Relaxed point defects in BePAlSe (P3m1)

Each is one defect in a periodic cell, named by the atoms that it adds and removes. Nearby atoms may have rearranged, and its site needn't be the most stable one. Unless it was free, the lattice is the bulk crystal's, which may come from another functional.

Be in place of one Se atom (Al14Be15P14Se13, charge -2), loosely relaxed in r2SCAN+rVV10:
56
Lattice="-7.5429 -6.5324 0 -9.4287 3.2662 0 0 0 -12.3342" pbc="T T T"
Be -13.229 -1.107 -12.287
Be -9.446 -1.1 -12.255
Be -5.685 -1.099 -12.275
Be -7.562 2.171 -12.259
Be -11.329 -4.366 -12.221
Be -7.554 -4.356 -12.233
Be -1.907 -1.099 -12.215
P -11.286 -4.352 -10.064
P -7.51 -4.339 -10.089
P -13.176 -1.076 -10.129
P -9.431 -1.082 -10.105
P -5.629 -1.077 -10.12
P -1.872 -1.067 -10.056
P -7.524 2.167 -10.105
Al -15.047 -2.174 -9.307
Al -11.308 -2.168 -9.269
Al -3.758 -2.171 -9.268
Al -7.52 -2.146 -9.305
Al -9.414 1.095 -9.272
Al -5.631 1.094 -9.267
Al -9.376 -5.41 -9.207
P -15.012 -2.165 -6.949
P -11.274 -2.161 -6.87
P -7.493 -2.137 -6.943
P -3.724 -2.144 -6.863
P -9.393 1.111 -6.875
P -5.58 1.112 -6.865
P -9.275 -5.367 -6.804
Al -13.17 -1.082 -6.071
Al -9.373 -1.087 -6.101
Al -5.638 -1.077 -6.069
Al -7.49 2.207 -6.112
Al -11.215 -4.349 -6.047
Al -1.836 -1.028 -6.046
Al -7.313 -4.249 -5.862
Be -7.481 -4.269 -3.651
Se -9.568 -1.042 -3.651
Se -7.536 2.03 -3.661
Se -11.247 -4.372 -3.605
Se -13.322 -1.123 -3.645
Se -5.712 -1.14 -3.633
Se -1.902 -1.044 -3.602
Be -15.55 -2.448 -2.961
Be -7.912 -2.354 -2.943
Be -11.424 -2.191 -2.927
Be -3.803 -2.203 -2.938
Be -5.606 1.03 -2.914
Be -9.506 1.08 -2.915
Be -9.055 -5.265 -2.692
Se -15.137 -2.207 -0.723
Se -11.348 -2.187 -0.7
Se -7.592 -2.172 -0.705
Se -3.79 -2.182 -0.711
Se -9.458 1.086 -0.694
Se -5.664 1.084 -0.698
Se -9.448 -5.452 -0.577

Be in place of one Se atom (Al14Be15P14Se13, charge -4), loosely relaxed in r2SCAN+rVV10:
56
Lattice="-7.5429 -6.5324 0 -9.4287 3.2662 0 0 0 -12.3342" pbc="T T T"
Be -7.552 -4.366 -12.306
Be -11.305 -4.393 -12.234
Be -13.215 -1.136 -12.238
Be -9.407 -1.083 -12.24
Be -5.696 -1.103 -12.244
Be -1.92 -1.076 -12.239
Be -7.537 2.193 -12.237
P -11.32 -4.359 -10.075
P -7.548 -4.367 -10.118
P -13.205 -1.097 -10.08
P -9.433 -1.1 -10.085
P -5.655 -1.097 -10.088
P -1.888 -1.097 -10.077
P -7.55 2.166 -10.079
Al -3.772 -2.182 -9.25
Al -9.432 1.076 -9.251
Al -5.662 1.083 -9.253
Al -9.423 -5.442 -9.219
Al -15.1 -2.18 -9.227
Al -11.319 -2.178 -9.248
Al -7.543 -2.192 -9.238
P -7.552 -2.26 -6.873
P -11.322 -2.176 -6.854
P -3.778 -2.181 -6.854
P -15.172 -2.134 -6.861
P -9.435 1.093 -6.858
P -5.659 1.09 -6.864
P -9.339 -5.396 -6.848
Al -11.268 -4.389 -6.079
Al -13.254 -1.127 -6.066
Al -9.386 -1.114 -6.075
Al -5.714 -1.121 -6.076
Al -1.898 -1.039 -6.066
Al -7.539 2.227 -6.078
Al -7.525 -4.345 -5.445
Se -11.333 -4.348 -3.633
Se -13.17 -1.139 -3.625
Se -5.64 -1.075 -3.634
Se -1.941 -1.1 -3.622
Se -9.404 -1.048 -3.633
Se -7.536 2.141 -3.634
Be -7.539 -4.355 -3.335
Be -9.265 -5.329 -2.97
Be -7.536 -2.379 -2.972
Be -15.248 -2.07 -2.986
Be -11.262 -2.171 -2.931
Be -3.789 -2.22 -2.932
Be -9.46 1.12 -2.937
Be -5.65 1.092 -2.938
Se -9.469 -5.463 -0.678
Se -15.063 -2.198 -0.69
Se -11.304 -2.183 -0.69
Se -3.79 -2.195 -0.693
Se -7.556 -2.144 -0.678
Se -9.449 1.106 -0.694
Se -5.667 1.083 -0.692

Be in place of one Se atom (Al14Be15P14Se13, charge +3, atomic moments summing to 0.4 μB), loosely relaxed in r2SCAN+rVV10:
56
Lattice="-7.5429 -6.5324 0 -9.4287 3.2662 0 0 0 -12.3342" pbc="T T T"
Be -11.321 -4.358 -12.266
Be -9.438 -1.075 -12.281
Be -5.653 -1.099 -12.266
Be -1.886 -1.079 -12.265
Be -7.842 -4.184 -12.216
Be -12.916 -0.924 -12.223
Be -7.537 1.83 -12.215
Be -15.073 -2.159 -11.211
P -7.439 -4.417 -10.128
P -11.262 -4.35 -10.136
P -13.305 -1.138 -10.128
P -9.429 -1.087 -10.142
P -1.905 -1.132 -10.136
P -5.689 -1.044 -10.137
P -7.534 2.289 -10.125
Al -9.418 -5.499 -9.318
Al -11.306 -2.188 -9.32
Al -7.532 -2.157 -9.316
Al -3.828 -2.145 -9.317
Al -9.443 1.092 -9.315
Al -5.607 1.131 -9.316
Al -15.084 -2.178 -8.929
P -9.433 -5.442 -6.923
P -11.326 -2.18 -6.926
P -7.545 -2.175 -6.92
P -3.78 -2.173 -6.923
P -9.436 1.098 -6.921
P -5.66 1.093 -6.921
P -15.093 -2.173 -6.653
Al -11.322 -4.357 -6.123
Al -7.62 -4.316 -6.074
Al -9.439 -1.089 -6.143
Al -5.661 -1.091 -6.122
Al -1.892 -1.086 -6.123
Al -13.137 -1.047 -6.078
Al -7.547 2.096 -6.075
Se -11.303 -4.351 -3.663
Se -9.429 -1.087 -3.68
Se -5.663 -1.082 -3.661
Se -1.889 -1.094 -3.663
Se -7.559 -4.344 -3.614
Se -13.181 -1.077 -3.619
Se -7.542 2.157 -3.616
Be -15.081 -2.172 -3.519
Be -9.446 -5.462 -2.924
Be -11.286 -2.185 -2.924
Be -7.543 -2.142 -2.922
Be -3.78 -2.146 -2.925
Be -9.453 1.082 -2.926
Be -5.623 1.09 -2.927
Se -9.442 -5.452 -0.717
Se -11.315 -2.182 -0.718
Se -7.548 -2.16 -0.712
Se -3.775 -2.169 -0.716
Se -9.449 1.105 -0.719
Se -5.636 1.087 -0.721

Be in place of one Se atom (Al14Be15P14Se13, charge -1, atomic moments summing to 0.5 μB), loosely relaxed in r2SCAN+rVV10:
56
Lattice="-7.5429 -6.5324 0 -9.4287 3.2662 0 0 0 -12.3342" pbc="T T T"
Be -13.199 -1.105 -12.253
Be -9.431 -1.11 -12.269
Be -5.657 -1.101 -12.265
Be -11.316 -4.368 -12.247
Be -7.542 -4.368 -12.22
Be -1.882 -1.118 -12.22
Be -7.547 2.15 -12.221
P -11.299 -4.345 -10.093
P -7.534 -4.33 -10.085
P -13.2 -1.086 -10.097
P -9.443 -1.076 -10.122
P -5.636 -1.07 -10.116
P -1.88 -1.08 -10.072
P -7.533 2.175 -10.073
Al -9.408 -5.419 -9.26
Al -15.087 -2.163 -9.269
Al -11.313 -2.166 -9.274
Al -3.768 -2.171 -9.274
Al -7.539 -2.134 -9.325
Al -9.423 1.094 -9.275
Al -5.636 1.103 -9.27
P -7.544 -2.084 -6.962
P -9.371 -5.369 -6.868
P -15.122 -2.107 -6.884
P -11.33 -2.138 -6.866
P -3.764 -2.136 -6.867
P -9.427 1.135 -6.876
P -5.637 1.153 -6.864
Al -11.269 -4.328 -6.064
Al -13.232 -1.064 -6.062
Al -9.427 -1.054 -6.113
Al -5.668 -1.044 -6.111
Al -1.874 -1.02 -6.099
Al -7.543 2.245 -6.102
Al -7.523 -4.188 -5.944
Be -7.487 -4.221 -3.665
Se -9.482 -1.111 -3.657
Se -5.643 -1.071 -3.653
Se -11.152 -4.389 -3.622
Se -1.861 -1.166 -3.635
Se -13.361 -1.127 -3.627
Se -7.523 2.087 -3.639
Be -7.563 -2.138 -2.957
Be -11.372 -2.217 -2.914
Be -3.797 -2.238 -2.907
Be -9.427 1.007 -2.908
Be -5.56 1.082 -2.894
Be -8.978 -5.664 -2.752
Be -15.594 -2.465 -2.744
Se -11.33 -2.191 -0.705
Se -7.545 -2.182 -0.719
Se -3.773 -2.195 -0.7
Se -9.427 1.068 -0.694
Se -5.643 1.087 -0.694
Se -9.407 -5.476 -0.63
Se -15.115 -2.218 -0.633

Be in place of one Se atom (Al14Be15P14Se13, charge -3, atomic moments summing to 0.5 μB), loosely relaxed in r2SCAN+rVV10:
56
Lattice="-7.5429 -6.5324 0 -9.4287 3.2662 0 0 0 -12.3342" pbc="T T T"
Be -7.566 -4.365 -12.299
Be -13.239 -1.128 -12.254
Be -7.552 2.206 -12.254
Be -11.305 -4.39 -12.227
Be -9.409 -1.1 -12.245
Be -5.706 -1.111 -12.248
Be -1.918 -1.069 -12.231
P -11.298 -4.371 -10.063
P -7.542 -4.362 -10.121
P -13.215 -1.105 -10.086
P -9.418 -1.101 -10.081
P -5.672 -1.105 -10.084
P -1.89 -1.077 -10.065
P -7.546 2.184 -10.087
Al -11.317 -2.178 -9.268
Al -3.773 -2.183 -9.267
Al -9.429 1.084 -9.267
Al -5.659 1.084 -9.274
Al -9.392 -5.427 -9.179
Al -15.11 -2.168 -9.21
Al -7.543 -2.21 -9.206
P -11.31 -2.185 -6.872
P -3.771 -2.175 -6.869
P -9.421 1.088 -6.871
P -5.646 1.088 -6.881
P -9.292 -5.378 -6.77
P -7.541 -2.294 -6.811
P -15.168 -2.124 -6.818
Al -11.265 -4.392 -6.082
Al -13.223 -1.12 -6.088
Al -9.387 -1.112 -6.089
Al -5.699 -1.111 -6.086
Al -1.887 -1.052 -6.074
Al -7.528 2.214 -6.095
Al -7.462 -4.348 -5.315
Se -11.347 -4.349 -3.632
Se -13.165 -1.128 -3.641
Se -5.641 -1.068 -3.637
Se -1.946 -1.111 -3.626
Se -9.433 -1.037 -3.641
Se -7.537 2.126 -3.648
Be -7.561 -4.356 -3.194
Be -7.57 -2.297 -3.06
Be -15.204 -2.134 -3.107
Be -9.339 -5.373 -2.996
Be -11.279 -2.174 -2.918
Be -3.793 -2.212 -2.918
Be -9.465 1.12 -2.918
Be -5.652 1.091 -2.921
Se -15.102 -2.18 -0.758
Se -9.467 -5.457 -0.695
Se -11.316 -2.183 -0.686
Se -7.561 -2.165 -0.733
Se -3.795 -2.191 -0.686
Se -9.452 1.102 -0.685
Se -5.672 1.088 -0.686

Be in place of one P atom (Al14Be15P13Se14, charge +1), loosely relaxed in r2SCAN+rVV10:
56
Lattice="-7.5429 -6.5324 0 -9.4287 3.2662 0 0 0 -12.3342" pbc="T T T"
Be -9.549 -0.99 -12.265
Be -5.622 -1.009 -12.255
Be -11.324 -4.309 -12.202
Be -13.261 -1.034 -12.192
Be -1.878 -1.041 -12.217
Be -7.559 2.164 -12.185
Be -6.874 -4.546 -10.547
P -11.124 -4.452 -10.055
P -9.539 -1.162 -10.127
P -5.637 -1.186 -10.119
P -1.798 -1.12 -10.068
P -13.405 -1.132 -10.037
P -7.42 2.025 -10.048
Al -7.613 -2.372 -9.619
Al -9.09 -5.466 -9.265
Al -11.428 -2.267 -9.281
Al -9.355 0.985 -9.256
Al -3.741 -2.212 -9.243
Al -5.519 0.969 -9.238
Al -15.156 -2.466 -9.004
P -7.548 -2.271 -7.059
P -9.382 -5.469 -6.87
P -11.348 -2.214 -6.877
P -9.406 1.048 -6.854
P -3.751 -2.207 -6.849
P -5.645 1.042 -6.846
P -15.079 -2.232 -6.694
Al -9.411 -1.166 -6.169
Al -11.297 -4.396 -6.094
Al -5.692 -1.163 -6.149
Al -1.862 -1.116 -6.068
Al -7.549 -4.354 -6.037
Al -13.182 -1.105 -6.019
Al -7.53 2.101 -5.998
Se -9.478 -1.064 -3.687
Se -5.686 -1.065 -3.67
Se -11.328 -4.334 -3.631
Se -7.577 -4.296 -3.59
Se -13.252 -1.07 -3.558
Se -1.901 -1.049 -3.609
Se -7.563 2.213 -3.544
Be -9.452 -5.388 -2.867
Be -11.349 -2.154 -2.873
Be -7.588 -2.081 -2.945
Be -3.791 -2.139 -2.874
Be -9.452 1.116 -2.878
Be -5.661 1.116 -2.87
Be -15.173 -2.112 -2.801
Se -7.601 -1.922 -0.764
Se -9.447 -5.336 -0.65
Se -11.391 -2.125 -0.667
Se -3.776 -2.117 -0.67
Se -9.459 1.165 -0.674
Se -5.655 1.165 -0.663
Se -15.232 -2.069 -0.469
Be -7.782 -3.938 -0.022

Be in place of one P atom (Al14Be15P13Se14, charge +3), loosely relaxed in r2SCAN+rVV10:
56
Lattice="-7.5429 -6.5324 0 -9.4287 3.2662 0 0 0 -12.3342" pbc="T T T"
Be -11.345 -4.33 -12.277
Be -9.479 -1.099 -12.28
Be -5.618 -1.079 -12.277
Be -1.853 -1.123 -12.281
Be -13.189 -1.041 -12.278
Be -7.548 2.136 -12.276
P -11.271 -4.362 -10.118
P -9.479 -1.166 -10.117
P -5.664 -1.117 -10.114
P -1.805 -1.07 -10.121
P -13.261 -1.015 -10.118
P -7.538 2.212 -10.117
Al -9.4 -5.444 -9.33
Al -11.404 -2.19 -9.285
Al -7.559 -2.16 -9.312
Al -15.113 -2.149 -9.329
Al -3.738 -2.111 -9.276
Al -9.381 1.036 -9.298
Al -5.646 1.083 -9.282
Be -7.557 -4.383 -7.976
P -9.317 -5.391 -6.879
P -7.558 -2.304 -6.882
P -11.389 -2.184 -6.9
P -15.201 -2.111 -6.877
P -3.743 -2.125 -6.895
P -9.39 1.027 -6.909
P -5.659 1.088 -6.892
Al -11.315 -4.35 -6.103
Al -9.484 -1.148 -6.102
Al -5.652 -1.099 -6.103
Al -1.813 -1.115 -6.104
Al -13.23 -1.031 -6.1
Al -7.558 2.165 -6.103
Al -7.547 -4.365 -5.709
Se -11.301 -4.364 -3.659
Se -13.206 -1.084 -3.656
Se -9.428 -1.099 -3.654
Se -5.667 -1.09 -3.655
Se -1.871 -1.083 -3.657
Se -7.534 2.189 -3.656
Se -7.538 -4.348 -3.419
Be -9.486 -5.478 -2.871
Be -15.013 -2.205 -2.869
Be -11.314 -2.178 -2.911
Be -3.768 -2.168 -2.913
Be -7.541 -2.091 -2.864
Be -9.416 1.095 -2.915
Be -5.651 1.093 -2.91
Se -9.446 -5.449 -0.662
Se -15.069 -2.183 -0.658
Se -11.34 -2.166 -0.71
Se -7.543 -2.153 -0.65
Se -3.755 -2.151 -0.712
Se -9.418 1.072 -0.713
Se -5.655 1.093 -0.703
Be -7.547 -4.355 -0.478

Be in place of one P atom (Al14Be15P13Se14, charge -1), loosely relaxed in r2SCAN+rVV10:
56
Lattice="-7.5429 -6.5324 0 -9.4287 3.2662 0 0 0 -12.3342" pbc="T T T"
Be -7.534 -4.335 -12.265
Be -11.289 -4.353 -12.222
Be -13.205 -1.1 -12.244
Be -9.451 -1.079 -12.227
Be -5.637 -1.092 -12.232
Be -1.887 -1.1 -12.218
Be -7.517 2.162 -12.235
P -11.264 -4.353 -10.064
P -7.496 -4.331 -10.145
P -13.193 -1.084 -10.107
P -9.434 -1.082 -10.072
P -5.641 -1.09 -10.081
P -1.866 -1.09 -10.057
P -7.499 2.185 -10.101
Al -9.338 -5.422 -9.289
Al -11.328 -2.165 -9.255
Al -7.542 -2.177 -9.284
Al -9.375 1.106 -9.265
Al -5.622 1.094 -9.281
Al -15.064 -2.157 -9.202
Al -3.763 -2.187 -9.249
Be -15.762 -2.435 -7.025
P -9.037 -5.446 -6.874
P -3.806 -2.316 -6.851
P -11.538 -2.14 -6.857
P -7.65 -2.027 -6.869
P -5.476 1.092 -6.878
P -9.31 1.171 -6.856
Al -13.865 -1.404 -6.297
Al -11.08 -4.332 -6.16
Al -5.638 -1.075 -6.132
Al -1.864 -1.129 -6.116
Al -9.597 -1.007 -6.099
Al -7.314 2.29 -6.028
Al -7.231 -4.053 -5.889
Se -11.274 -4.364 -3.664
Se -13.266 -1.132 -3.699
Se -9.469 -1.079 -3.634
Se -5.665 -1.096 -3.645
Se -1.889 -1.096 -3.639
Se -7.511 2.138 -3.569
Se -7.552 -4.315 -3.512
Be -9.443 -5.445 -2.866
Be -11.363 -2.174 -2.908
Be -3.79 -2.226 -2.912
Be -9.428 1.086 -2.874
Be -5.628 1.078 -2.877
Be -15.054 -2.185 -2.84
Be -7.558 -2.135 -2.849
Se -9.423 -5.447 -0.671
Se -15.081 -2.183 -0.662
Se -11.325 -2.177 -0.694
Se -3.766 -2.187 -0.698
Se -7.548 -2.135 -0.662
Se -9.429 1.099 -0.671
Se -5.619 1.089 -0.675

Be in place of one P atom (Al14Be15P13Se14, charge -3), loosely relaxed in r2SCAN+rVV10:
56
Lattice="-7.5429 -6.5324 0 -9.4287 3.2662 0 0 0 -12.3342" pbc="T T T"
Be -11.32 -4.361 -12.208
Be -7.55 -4.351 -12.235
Be -13.193 -1.087 -12.234
Be -9.428 -1.091 -12.212
Be -5.65 -1.092 -12.208
Be -1.889 -1.083 -12.208
Be -7.544 2.166 -12.236
P -11.322 -4.354 -10.064
P -7.521 -4.369 -10.119
P -13.223 -1.1 -10.118
P -9.425 -1.09 -10.071
P -5.648 -1.097 -10.065
P -1.878 -1.082 -10.064
P -7.54 2.201 -10.122
Al -9.404 -5.415 -9.243
Al -11.342 -2.155 -9.247
Al -7.54 -2.209 -9.247
Al -3.756 -2.207 -9.24
Al -9.394 1.107 -9.246
Al -5.688 1.099 -9.245
Al -15.086 -2.177 -9.077
P -9.438 -5.376 -6.851
Be -15.096 -2.18 -6.914
P -11.34 -2.153 -6.852
P -7.563 -2.201 -6.854
P -9.402 1.09 -6.853
P -5.717 1.054 -6.854
P -3.714 -2.203 -6.847
Al -7.353 -4.474 -6.173
Al -11.377 -4.353 -6.155
Al -13.406 -1.209 -6.171
Al -5.639 -1.14 -6.16
Al -1.856 -1.045 -6.152
Al -7.548 2.401 -6.172
Al -9.439 -1.093 -6.129
Se -11.33 -4.349 -3.643
Se -7.559 -4.337 -3.614
Se -13.178 -1.076 -3.614
Se -9.425 -1.086 -3.633
Se -5.646 -1.103 -3.646
Se -1.868 -1.073 -3.642
Se -7.539 2.157 -3.611
Be -9.42 -5.416 -2.892
Be -15.085 -2.168 -2.898
Be -11.324 -2.157 -2.886
Be -7.539 -2.185 -2.887
Be -3.75 -2.186 -2.892
Be -9.403 1.103 -2.885
Be -5.672 1.088 -2.892
Se -9.442 -5.436 -0.681
Se -15.087 -2.17 -0.689
Se -11.305 -2.182 -0.678
Se -7.537 -2.159 -0.678
Se -3.765 -2.161 -0.68
Se -9.443 1.092 -0.677
Se -5.651 1.086 -0.681

Be in place of one P atom (Al14Be15P13Se14, charge +2, atomic moments summing to 0.4 μB), loosely relaxed in r2SCAN+rVV10:
56
Lattice="-7.5429 -6.5324 0 -9.4287 3.2662 0 0 0 -12.3342" pbc="T T T"
Be -13.227 -1.084 -12.271
Be -9.498 -1.104 -12.253
Be -5.666 -1.065 -12.282
Be -11.315 -4.356 -12.218
Be -1.867 -1.093 -12.238
Be -7.576 2.136 -12.225
Be -5.647 -3.224 -10.588
P -11.223 -4.43 -10.062
P -9.483 -1.225 -10.1
P -13.392 -1.093 -10.055
P -5.712 -1.15 -10.074
P -1.821 -1.107 -10.087
P -7.568 2.222 -10.076
Al -7.633 -2.453 -9.294
Al -9.39 0.981 -9.258
Al -9.295 -5.488 -9.157
Al -11.395 -2.255 -9.238
Al -15.537 -2.131 -9.218
Al -3.712 -2.125 -9.192
Al -5.654 1.145 -9.218
P -7.596 -2.265 -6.901
P -15.169 -2.203 -6.852
P -11.394 -2.225 -6.864
P -9.465 1.033 -6.867
P -5.707 1.049 -6.853
P -9.477 -5.488 -6.796
P -3.802 -2.203 -6.834
Al -9.481 -1.151 -6.1
Al -13.27 -1.126 -6.075
Al -5.719 -1.141 -6.095
Al -7.599 2.138 -6.071
Al -11.371 -4.4 -6.039
Al -7.6 -4.404 -6.001
Al -1.905 -1.142 -6.034
Se -11.334 -4.375 -3.589
Se -7.57 -4.36 -3.582
Se -13.236 -1.103 -3.623
Se -9.464 -1.112 -3.641
Se -5.691 -1.099 -3.638
Se -1.909 -1.105 -3.588
Se -7.571 2.163 -3.614
Be -15.108 -2.185 -2.905
Be -11.352 -2.188 -2.88
Be -7.57 -2.164 -2.921
Be -3.805 -2.187 -2.893
Be -9.449 1.069 -2.877
Be -5.682 1.081 -2.871
Be -9.44 -5.448 -2.849
Se -15.099 -2.187 -0.674
Se -11.36 -2.18 -0.664
Se -3.784 -2.158 -0.677
Se -7.57 -2.126 -0.701
Se -9.444 1.071 -0.669
Se -5.663 1.103 -0.651
Se -9.399 -5.413 -0.616
Be -7.496 -4.28 -0.173

Be in place of one P atom (Al14Be15P13Se14, charge -2, atomic moments summing to 0.5 μB), loosely relaxed in r2SCAN+rVV10:
56
Lattice="-7.5429 -6.5324 0 -9.4287 3.2662 0 0 0 -12.3342" pbc="T T T"
Be -13.195 -1.09 -12.25
Be -11.306 -4.358 -12.213
Be -7.551 -4.341 -12.248
Be -9.437 -1.085 -12.212
Be -5.651 -1.094 -12.219
Be -1.887 -1.088 -12.21
Be -7.533 2.158 -12.247
P -11.292 -4.354 -10.064
P -7.517 -4.35 -10.131
P -13.203 -1.088 -10.129
P -9.43 -1.079 -10.063
P -5.643 -1.094 -10.073
P -1.873 -1.083 -10.057
P -7.521 2.188 -10.129
Al -11.339 -2.159 -9.256
Al -7.542 -2.192 -9.267
Al -5.658 1.098 -9.27
Al -9.376 -5.418 -9.245
Al -15.069 -2.17 -9.173
Al -3.759 -2.199 -9.248
Al -9.384 1.117 -9.246
Be -15.259 -2.289 -6.982
P -11.442 -2.14 -6.852
P -7.611 -2.124 -6.863
P -5.608 1.046 -6.874
P -9.326 -5.387 -6.84
P -3.758 -2.255 -6.845
P -9.36 1.139 -6.841
Al -11.276 -4.347 -6.147
Al -7.32 -4.299 -6.082
Al -13.554 -1.258 -6.145
Al -5.647 -1.124 -6.14
Al -1.867 -1.072 -6.136
Al -9.518 -1.048 -6.118
Al -7.405 2.313 -6.095
Se -11.315 -4.358 -3.645
Se -7.555 -4.336 -3.595
Se -13.22 -1.097 -3.626
Se -9.447 -1.086 -3.634
Se -5.655 -1.101 -3.645
Se -1.882 -1.085 -3.646
Se -7.532 2.145 -3.595
Be -9.428 -5.43 -2.886
Be -15.084 -2.181 -2.867
Be -11.335 -2.171 -2.893
Be -7.548 -2.173 -2.881
Be -3.768 -2.188 -2.894
Be -9.422 1.091 -2.88
Be -5.657 1.084 -2.882
Se -9.436 -5.441 -0.681
Se -15.09 -2.175 -0.676
Se -11.311 -2.179 -0.688
Se -3.769 -2.169 -0.685
Se -7.547 -2.149 -0.681
Se -9.441 1.091 -0.676
Se -5.634 1.085 -0.68

Be in place of one Al atom (Al13Be15P14Se14, charge -1), relaxed in r2SCAN+rVV10:
56
Lattice="-7.5429 -6.5324 0 -9.4287 3.2662 0 0 0 -12.3342" pbc="T T T"
Be -11.305 -4.363 -12.233
Be -7.543 -4.357 -12.242
Be -13.213 -1.096 -12.232
Be -9.422 -1.1 -12.232
Be -5.671 -1.098 -12.234
Be -1.884 -1.082 -12.235
Be -7.544 2.188 -12.232
P -11.297 -4.366 -10.077
P -7.541 -4.357 -10.1
P -13.21 -1.094 -10.076
P -9.418 -1.096 -10.076
P -5.67 -1.097 -10.078
P -1.882 -1.078 -10.079
P -7.538 2.191 -10.076
Al -11.316 -2.177 -9.273
Al -3.769 -2.171 -9.274
Al -9.423 1.09 -9.274
Al -5.652 1.089 -9.276
Al -9.403 -5.432 -9.217
Al -15.104 -2.161 -9.218
Al -7.543 -2.199 -9.22
P -11.345 -2.178 -6.867
P -3.766 -2.152 -6.868
P -9.413 1.067 -6.868
P -5.66 1.09 -6.869
P -9.3 -5.373 -6.819
P -7.555 -2.324 -6.824
P -15.216 -2.096 -6.82
Al -11.269 -4.385 -6.114
Be -7.549 -4.362 -6.064
Al -13.256 -1.092 -6.109
Al -9.405 -1.137 -6.108
Al -5.712 -1.12 -6.114
Al -1.864 -1.047 -6.113
Al -7.546 2.233 -6.114
Se -7.542 -4.356 -3.73
Se -11.306 -4.36 -3.637
Se -13.202 -1.085 -3.633
Se -9.428 -1.092 -3.632
Se -5.657 -1.088 -3.636
Se -1.88 -1.086 -3.638
Se -7.539 2.182 -3.636
Be -9.383 -5.419 -2.902
Be -11.314 -2.175 -2.888
Be -7.536 -2.218 -2.908
Be -3.766 -2.169 -2.886
Be -15.125 -2.147 -2.907
Be -9.423 1.094 -2.887
Be -5.652 1.096 -2.885
Se -9.421 -5.435 -0.692
Se -15.093 -2.168 -0.696
Se -11.317 -2.173 -0.68
Se -7.545 -2.18 -0.699
Se -3.773 -2.171 -0.678
Se -9.426 1.091 -0.679
Se -5.658 1.094 -0.678

Al in place of one Se atom (Al15Be14P14Se13, charge +1), loosely relaxed in r2SCAN+rVV10:
56
Lattice="-7.5429 -6.5324 0 -9.4287 3.2662 0 0 0 -12.3342" pbc="T T T"
Be -11.355 -4.396 -12.223
Be -5.619 -1.11 -12.234
Be -1.822 -1.076 -12.221
Be -9.431 -1.028 -12.233
Be -12.769 -0.852 -12.156
Be -7.442 1.949 -12.054
P -7.46 -4.451 -10.263
P -11.295 -4.429 -10.087
P -13.197 -1.161 -10.13
P -9.42 -1.163 -10.096
P -1.845 -1.172 -10.085
P -5.621 -1.145 -10.098
P -7.502 2.013 -9.952
Al -9.382 -5.508 -9.344
Al -15.062 -2.308 -9.3
Al -11.296 -2.255 -9.285
Al -7.501 -2.245 -9.342
Al -3.757 -2.228 -9.282
Al -9.414 0.994 -9.205
Al -5.599 0.997 -9.187
P -9.425 -5.436 -6.929
P -15.1 -2.17 -6.896
P -11.342 -2.172 -6.883
P -7.558 -2.174 -6.93
P -3.78 -2.175 -6.883
P -9.432 1.097 -6.821
P -5.662 1.09 -6.804
Al -11.305 -4.354 -6.099
Al -7.56 -4.339 -6.126
Al -13.224 -1.081 -6.087
Al -9.445 -1.095 -6.106
Al -5.676 -1.104 -6.091
Al -1.899 -1.076 -6.1
Al -7.552 2.203 -6.028
Se -7.638 -4.252 -3.679
Se -9.472 -1.021 -3.65
Se -11.348 -4.306 -3.639
Se -13.25 -1.029 -3.619
Se -5.687 -1.046 -3.637
Se -1.907 -1.033 -3.643
Se -7.572 2.31 -3.535
Be -9.48 -5.392 -2.928
Be -11.346 -2.124 -2.919
Be -7.601 -2.089 -2.933
Be -3.772 -2.126 -2.916
Be -5.692 1.142 -2.872
Be -9.433 1.166 -2.876
Be -15.222 -1.888 -2.828
Se -9.448 -5.44 -0.724
Se -11.321 -2.196 -0.716
Se -3.733 -2.156 -0.705
Se -7.58 -2.065 -0.729
Se -5.616 1.015 -0.67
Se -9.422 1.116 -0.67
Al -15.165 -2.41 -0.38
Be -7.827 -4.112 -0.02

Al in place of one Se atom (Al15Be14P14Se13, charge +3), relaxed in r2SCAN+rVV10:
56
Lattice="-7.5429 -6.5324 0 -9.4287 3.2662 0 0 0 -12.3342" pbc="T T T"
Be -11.329 -4.358 -12.259
Be -9.437 -1.067 -12.263
Be -5.643 -1.107 -12.255
Be -1.881 -1.067 -12.252
Be -7.908 -4.142 -12.206
Be -12.834 -0.878 -12.209
Be -7.543 1.74 -12.201
Al -15.079 -2.183 -11.71
P -7.491 -4.387 -10.117
P -11.278 -4.349 -10.13
P -13.25 -1.111 -10.118
P -9.426 -1.088 -10.124
P -5.677 -1.054 -10.126
P -1.898 -1.115 -10.124
P -7.537 2.225 -10.111
Al -9.44 -5.49 -9.292
Al -11.29 -2.195 -9.293
Al -7.53 -2.14 -9.29
Al -3.812 -2.133 -9.294
Al -9.46 1.082 -9.287
Al -5.6 1.113 -9.287
Al -15.083 -2.177 -9.042
P -9.433 -5.442 -6.902
P -11.326 -2.173 -6.905
P -7.549 -2.177 -6.903
P -3.78 -2.174 -6.907
P -9.437 1.095 -6.903
P -5.664 1.092 -6.898
P -15.093 -2.175 -6.74
Al -11.323 -4.353 -6.115
Al -7.594 -4.332 -6.081
Al -13.165 -1.061 -6.083
Al -9.437 -1.088 -6.121
Al -5.664 -1.094 -6.111
Al -1.893 -1.088 -6.112
Al -7.551 2.124 -6.078
Se -11.302 -4.353 -3.661
Se -9.431 -1.087 -3.663
Se -5.662 -1.079 -3.653
Se -1.894 -1.091 -3.656
Se -7.551 -4.35 -3.61
Se -13.19 -1.081 -3.613
Se -7.539 2.167 -3.609
Be -15.082 -2.171 -3.372
Be -9.444 -5.458 -2.919
Be -11.291 -2.186 -2.925
Be -7.542 -2.146 -2.921
Be -3.778 -2.148 -2.923
Be -9.451 1.088 -2.93
Be -5.624 1.092 -2.922
Se -9.457 -5.452 -0.709
Se -11.299 -2.182 -0.718
Se -3.757 -2.154 -0.712
Se -7.555 -2.143 -0.709
Se -9.467 1.094 -0.724
Se -5.629 1.069 -0.716
